Relaxed crystal structures

Cd3(BO3)2 (P-1), relaxed in r2SCAN:
{"group": "P-1", "cell": {"a": 6.132, "b": 6.172, "c": 7.45, "alpha": 76.35, "beta": 80.67, "gamma": 82.35}, "sites": [["Cd", "2i", 0.1253, 0.2394, 0.4984], ["Cd", "2i", 0.2292, 0.0644, 0.059], ["Cd", "2i", 0.3678, 0.5565, 0.7944], ["B", "2i", 0.1204, 0.5651, 0.1386], ["B", "2i", 0.4118, 0.832, 0.3728], ["O", "2i", 0.0376, 0.4703, 0.7055], ["O", "2i", 0.1086, 0.756, 0.9967], ["O", "2i", 0.1921, 0.9267, 0.3821], ["O", "2i", 0.2937, 0.4026, 0.1154], ["O", "2i", 0.4775, 0.1733, 0.8036], ["O", "2i", 0.4879, 0.2565, 0.4722]]}

Tl2Ca3O6 (Pbam), relaxed in r2SCAN:
{"group": "Pbam", "cell": {"a": 11.266, "b": 16.521, "c": 3.337}, "sites": [["Tl", "4g", 0.0851, 0.1481, 0], ["Tl", "4g", 0.1348, 0.5454, 0], ["Ca", "4h", 0.1036, 0.3539, 0.5], ["Ca", "4h", 0.1339, 0.9595, 0.5], ["Ca", "4h", 0.1717, 0.7256, 0.5], ["O", "2a", 0, 0, 0], ["O", "2d", 0, 0.5, 0.5], ["O", "4g", 0.0535, 0.6599, 0], ["O", "4g", 0.191, 0.2613, 0], ["O", "4g", 0.2188, 0.4321, 0], ["O", "4h", 0.0421, 0.8333, 0.5], ["O", "4h", 0.2156, 0.0956, 0.5]]}

Tl2Ba3O6 (I4/mmm), relaxed in r2SCAN:
{"group": "I4/mmm", "cell": {"a": 4.343, "c": 21.516}, "sites": [["Tl", "4e", 0, 0, 0.3988], ["Ba", "2a", 0, 0, 0], ["Ba", "4e", 0, 0, 0.182], ["O", "4e", 0, 0, 0.2981], ["O", "8g", 0, 0.5, 0.0828]]}

Tl2Sr3O6 (Pbam), relaxed in r2SCAN:
{"group": "Pbam", "cell": {"a": 11.902, "b": 16.974, "c": 3.487}, "sites": [["Tl", "4g", 0.0915, 0.1458, 0], ["Tl", "4g", 0.1321, 0.5417, 0], ["Sr", "4h", 0.0948, 0.3524, 0.5], ["Sr", "4h", 0.1335, 0.9574, 0.5], ["Sr", "4h", 0.1754, 0.7259, 0.5], ["O", "2a", 0, 0, 0], ["O", "2d", 0, 0.5, 0.5], ["O", "4g", 0.0628, 0.6533, 0], ["O", "4g", 0.1846, 0.2601, 0], ["O", "4g", 0.2122, 0.4337, 0], ["O", "4h", 0.0254, 0.8295, 0.5], ["O", "4h", 0.2123, 0.0957, 0.5]]}

Ba3Sb2O8 (R-3m), relaxed in r2SCAN:
{"group": "R-3m", "cell": {"a": 6.07, "c": 21.455}, "sites": [["Ba", "3a", 0, 0, 0], ["Ba", "6c", 0, 0, 0.2004], ["Sb", "6c", 0, 0, 0.4059], ["O", "6c", 0, 0, 0.3186], ["O", "18h", 0.1687, 0.8313, 0.565]]}
